Relaxed structures: Pm-3m TbZn(110) on Fm-3m PtSn2(111)

8 cells of TbZn(110) on 8 of PtSn2(111), with [1-11] along [2-31]; the film is strained by +3.5% and −2.0% in the plane and −0.5% along its normal. The learned potential PET-MAD placed the film on the substrate, for up to three pairs of terminations. DFT then relaxed up to 6 Å on each side of the interface, with the rest of the substrate held and the rest of the film rigid, and the same atoms of each slab alone.

The interface (32 Pt, 64 Sn, 40 Tb and 40 Zn atoms), relaxed in r2SCAN+rVV10:
176
Lattice="-2.2822 11.8585 0 -11.4108 -3.9528 0 0 0 38.4" pbc="T T F"
Sn -11.412 -1.33 6.562
Sn -6.847 -1.33 6.562
Sn -9.13 2.623 6.562
Sn -4.565 2.623 6.562
Sn -11.412 6.576 6.562
Sn -6.847 6.576 6.562
Sn -2.283 6.576 6.562
Sn -4.565 10.529 6.562
Pt -9.128 -0.009 7.665
Pt -4.564 -0.009 7.665
Pt -11.41 3.944 7.665
Pt -6.846 3.944 7.665
Pt -2.282 3.944 7.665
Pt -9.128 7.897 7.665
Pt -4.564 7.897 7.665
Pt -2.282 11.85 7.665
Sn -9.127 -2.642 8.444
Sn -11.409 1.31 8.444
Sn -6.845 1.31 8.444
Sn -2.28 1.31 8.444
Sn -9.127 5.263 8.444
Sn -4.563 5.263 8.444
Sn -6.845 9.216 8.444
Sn -2.28 9.216 8.444
Sn -9.129 -0.001 10.371
Sn -4.565 -0.001 10.371
Sn -0.001 -0.001 10.371
Sn -11.411 3.951 10.371
Sn -6.847 3.952 10.371
Sn -2.283 3.951 10.371
Sn -9.129 7.904 10.371
Sn -4.565 7.904 10.371
Pt -9.129 -2.635 11.288
Pt -11.411 1.318 11.288
Pt -6.846 1.318 11.288
Pt -2.282 1.318 11.288
Pt -9.129 5.27 11.288
Pt -4.564 5.27 11.288
Pt -6.846 9.223 11.288
Pt -2.282 9.223 11.288
Sn -11.411 -1.318 12.219
Sn -6.847 -1.318 12.219
Sn -9.129 2.635 12.219
Sn -4.564 2.635 12.219
Sn -11.411 6.588 12.219
Sn -6.846 6.588 12.219
Sn -2.282 6.588 12.219
Sn -4.564 10.541 12.219
Sn -9.129 -2.635 14.083
Sn -11.411 1.318 14.083
Sn -6.846 1.318 14.083
Sn -2.282 1.318 14.083
Sn -9.129 5.27 14.083
Sn -4.564 5.27 14.083
Sn -6.846 9.223 14.083
Sn -2.282 9.223 14.083
Pt -11.396 -1.324 14.962
Pt -6.853 -1.339 14.997
Pt -9.182 2.644 14.971
Pt -4.579 2.65 15.001
Pt -11.394 6.562 15.038
Pt -6.847 6.601 15.024
Pt -2.263 6.603 15.033
Pt -4.556 10.549 14.963
Sn -9.104 0.033 15.92
Sn -4.58 0.031 15.873
Sn -2.277 3.957 15.864
Sn -13.646 7.906 15.933
Sn -6.899 3.925 15.967
Sn -9.12 7.888 16.027
Sn -4.536 7.901 15.974
Sn -11.456 3.936 16.117
Sn -11.322 -1.313 17.732
Sn -4.534 10.577 17.703
Sn -6.859 -1.362 17.811
Sn -6.824 6.551 17.794
Sn -9.192 2.645 17.861
Sn -4.614 2.817 17.855
Sn -11.343 6.57 17.877
Sn -2.376 6.519 17.958
Pt -2.169 3.852 18.53
Pt -4.588 0.011 18.552
Pt -11.28 -3.842 18.69
Pt -9.105 0.012 18.676
Pt -6.901 3.902 18.795
Pt -4.514 7.928 18.78
Pt -9.118 7.883 18.892
Pt -11.526 3.992 19.043
Sn -2.403 1.285 19.41
Sn -6.722 9.258 19.552
Sn -2.433 9.453 19.637
Sn -6.738 1.217 19.703
Sn -11.443 1.288 19.695
Sn -9.102 -2.514 19.816
Sn -9.009 5.18 19.869
Tb -5.442 5.782 20.501
Sn -2.948 4.155 21.098
Tb -11.367 6.465 21.345
Tb -9.253 0.301 21.699
Tb -0.612 1.695 21.723
Tb -2.208 7.264 21.709
Tb -3.622 -0.384 21.776
Zn -5.022 8.55 21.8
Zn -10.545 3.383 21.854
Tb -8.572 9.059 21.853
Tb -7.345 3.258 21.956
Zn -2.823 10.462 22.14
Zn -8.12 6.184 22.184
Zn -6.434 0.385 22.305
Zn -12.072 0.695 22.273
Zn -4.548 2.447 22.261
Zn -9.152 -2.547 22.463
Zn -12.402 5.047 23.978
Zn -9.806 7.599 24.058
Zn -10.902 -0.801 24.156
Zn -2.179 0.761 24.302
Tb -2.695 3.754 24.265
Zn -5.798 4.102 24.346
Tb -6.401 7.075 24.253
Zn -7.042 10.095 24.346
Zn -8.308 1.718 24.356
Tb -9.228 4.744 24.437
Tb -11.422 2.211 24.538
Zn -3.306 6.692 24.483
Tb -12.811 7.987 24.523
Tb -4.055 9.592 24.458
Tb -7.813 -1.197 24.563
Tb -5.212 1.189 24.669
Zn -9.168 -2.489 26.921
Tb -3.463 -0.513 26.921
Zn -6.601 -0.019 26.921
Tb -9.739 0.475 26.921
Tb -0.896 1.958 26.921
Zn -4.034 2.452 26.921
Tb -7.172 2.946 26.921
Zn -10.309 3.44 26.921
Zn -1.466 4.922 26.921
Tb -4.604 5.416 26.921
Zn -7.742 5.91 26.921
Tb -10.88 6.404 26.921
Tb -2.037 7.887 26.921
Zn -5.175 8.381 26.921
Tb -8.313 8.875 26.921
Zn -2.607 10.851 26.921
Tb -7.88 -1.252 29.404
Zn -11.02 -0.759 29.449
Zn -2.176 0.724 29.449
Tb -5.313 1.219 29.404
Zn -8.452 1.712 29.449
Tb -11.589 2.207 29.404
Tb -2.745 3.689 29.404
Zn -5.885 4.182 29.449
Tb -9.021 4.677 29.404
Zn -12.161 5.17 29.449
Zn -3.317 6.653 29.449
Tb -6.454 7.148 29.404
Zn -9.593 7.641 29.449
Tb -12.73 8.136 29.404
Tb -3.886 9.618 29.404
Zn -7.026 10.111 29.449
Zn -9.165 -2.497 31.839
Zn -6.598 -0.026 31.839
Zn -4.031 2.444 31.839
Zn -10.307 3.432 31.839
Zn -1.463 4.915 31.839
Zn -7.739 5.903 31.839
Zn -5.172 8.373 31.839
Zn -2.604 10.844 31.839
Tb -3.462 -0.521 31.879
Tb -9.738 0.467 31.879
Tb -0.895 1.949 31.879
Tb -7.171 2.938 31.879
Tb -4.603 5.408 31.879
Tb -10.879 6.396 31.879
Tb -2.036 7.879 31.879
Tb -8.312 8.867 31.879

The strained slab of Pm-3m TbZn(110) alone (40 Tb and 40 Zn atoms), relaxed in r2SCAN+rVV10:
80
Lattice="-2.2822 11.8585 0 -11.4108 -3.9528 0 0 0 23.04" pbc="T T F"
Zn -9.288 -2.565 6.635
Tb -3.435 -0.56 6.585
Zn -6.531 0.065 6.638
Tb -9.71 0.428 6.585
Tb -0.974 2.014 6.586
Zn -4.152 2.377 6.637
Tb -7.25 3.002 6.586
Zn -10.428 3.364 6.636
Zn -1.397 5.006 6.638
Tb -4.577 5.37 6.585
Zn -7.67 5.995 6.638
Tb -10.852 6.357 6.585
Tb -2.114 7.943 6.586
Zn -5.294 8.306 6.637
Tb -8.39 8.93 6.586
Zn -2.537 10.936 6.638
Zn -11.05 -0.751 8.983
Zn -2.207 0.731 8.991
Zn -8.483 1.717 8.992
Zn -5.915 4.19 8.983
Zn -12.191 5.178 8.983
Zn -3.348 6.659 8.991
Zn -9.623 7.646 8.992
Zn -7.056 10.119 8.983
Tb -7.911 -1.247 9.066
Tb -5.344 1.225 9.081
Tb -11.619 2.213 9.081
Tb -2.776 3.696 9.066
Tb -9.052 4.683 9.066
Tb -6.484 7.155 9.082
Tb -12.76 8.143 9.081
Tb -3.917 9.625 9.065
Zn -9.197 -2.481 11.528
Tb -3.491 -0.505 11.528
Zn -6.629 -0.011 11.528
Tb -9.767 0.484 11.528
Tb -0.924 1.966 11.528
Zn -4.062 2.46 11.528
Tb -7.2 2.954 11.528
Zn -10.338 3.448 11.528
Zn -1.494 4.931 11.528
Tb -4.632 5.425 11.528
Zn -7.77 5.919 11.528
Tb -10.908 6.413 11.528
Tb -2.065 7.895 11.528
Zn -5.203 8.389 11.528
Tb -8.341 8.883 11.528
Zn -2.635 10.86 11.528
Tb -7.908 -1.244 14.011
Tb -5.341 1.227 14.011
Tb -11.617 2.215 14.011
Tb -2.773 3.698 14.011
Tb -9.049 4.686 14.011
Tb -6.482 7.156 14.011
Tb -12.758 8.145 14.011
Tb -3.914 9.627 14.011
Zn -11.048 -0.75 14.056
Zn -2.204 0.732 14.056
Zn -8.48 1.72 14.056
Zn -5.913 4.191 14.056
Zn -12.189 5.179 14.056
Zn -3.345 6.661 14.056
Zn -9.621 7.649 14.056
Zn -7.054 10.12 14.056
Zn -9.194 -2.488 16.446
Zn -6.626 -0.018 16.446
Zn -4.059 2.453 16.446
Zn -10.335 3.441 16.446
Zn -1.491 4.923 16.446
Zn -7.767 5.911 16.446
Zn -5.2 8.382 16.446
Zn -2.632 10.852 16.446
Tb -3.49 -0.513 16.487
Tb -9.766 0.476 16.487
Tb -0.923 1.958 16.487
Tb -7.199 2.946 16.487
Tb -4.631 5.417 16.487
Tb -10.907 6.405 16.487
Tb -2.064 7.887 16.487
Tb -8.34 8.875 16.487
